Relaxed point defects in MgMo2O7 (P21/c)

Each is one defect in a periodic cell, named by the atoms that it adds and removes. Nearby atoms may have rearranged, and its site needn't be the most stable one. Unless it was free, the lattice is the bulk crystal's, which may come from another functional.

One O vacancy (Mg8Mo16O55), loosely relaxed in r2SCAN:
79
Lattice="8.1413 -5.7057 0.0191 8.1413 5.7057 0.0191 1.7475 0 13.6426" pbc="T T T"
O 8.733 -3.459 0.853
O 8.874 2.118 0.94
O 5.978 -0.523 0.991
O 14.267 -0.532 1.122
Mg 7.361 -1.994 1.21
O 5.909 -3.469 1.314
Mg 7.462 3.603 1.314
O 8.943 -0.677 1.378
Mo 1.503 0.81 1.45
O 5.929 2.278 1.383
O 11.585 0.742 1.524
O 9.033 4.904 1.52
O 3.453 0.851 1.726
Mo 9.717 0.808 1.806
Mo 5.247 0.787 1.948
Mo 13.408 0.758 1.936
O 9.175 -4.35 3.296
O 7.442 -2.056 3.271
O 7.58 3.415 3.34
O 11.939 -1.659 3.386
O 3.705 -1.984 3.538
O 9.472 1.055 3.468
O 5.665 0.553 3.638
O 13.773 0.685 3.63
Mo 8.311 -3.119 4.328
Mo 11.558 -1.962 5.015
Mo 7.881 3.411 5.031
O 9.703 -2.108 5.158
Mo 11.592 3.56 5.217
O 9.703 3.497 5.445
O 4.115 2.221 5.45
O 7.312 -3.81 5.581
Mg 5.473 0.813 5.598
O 15.244 -0.892 5.683
Mg 13.85 0.655 5.672
O 12.389 2.101 5.684
O 7.097 2.017 5.772
O 4.287 -0.774 6.002
O 12.326 -0.679 5.998
O 5.685 0.726 7.715
O 13.851 0.773 7.791
O 10.94 -2.169 7.986
O 11.016 3.522 7.982
O 13.866 -2.141 8.07
Mg 12.376 -0.703 8.085
O 2.766 0.742 8.069
Mg 4.25 -0.686 8.172
O 10.909 0.735 8.164
O 8.374 2.184 8.337
O 8.339 -3.556 8.42
O 5.718 -2.125 8.35
Mo 6.496 2.1 8.541
Mo 6.485 -3.639 8.72
Mo 10.181 -3.54 8.744
Mo 10.194 2.185 8.759
O 12.524 -0.665 10.099
O 4.156 -0.435 10.245
O 6.194 1.935 10.199
O 8.444 -0.816 10.31
O 8.54 4.705 10.333
O 10.506 -3.494 10.439
O 14.35 1.74 10.381
O 10.482 2.264 10.457
Mo 12.768 -0.714 11.81
Mo 4.518 -0.638 11.927
Mo 16.444 -0.73 12.01
Mo 8.223 -0.619 11.982
O 6.336 -0.602 12.196
O 9.025 -4.902 12.339
O 14.574 -0.731 12.28
O 12.052 -2.168 12.398
O 8.988 0.877 12.392
Mg 10.481 -3.473 12.458
Mg 10.561 2.153 12.483
O 12.078 3.538 12.466
O 11.926 0.622 12.558
O 9.094 -1.975 12.742
O 9.214 3.697 12.841
O 3.724 0.617 12.955
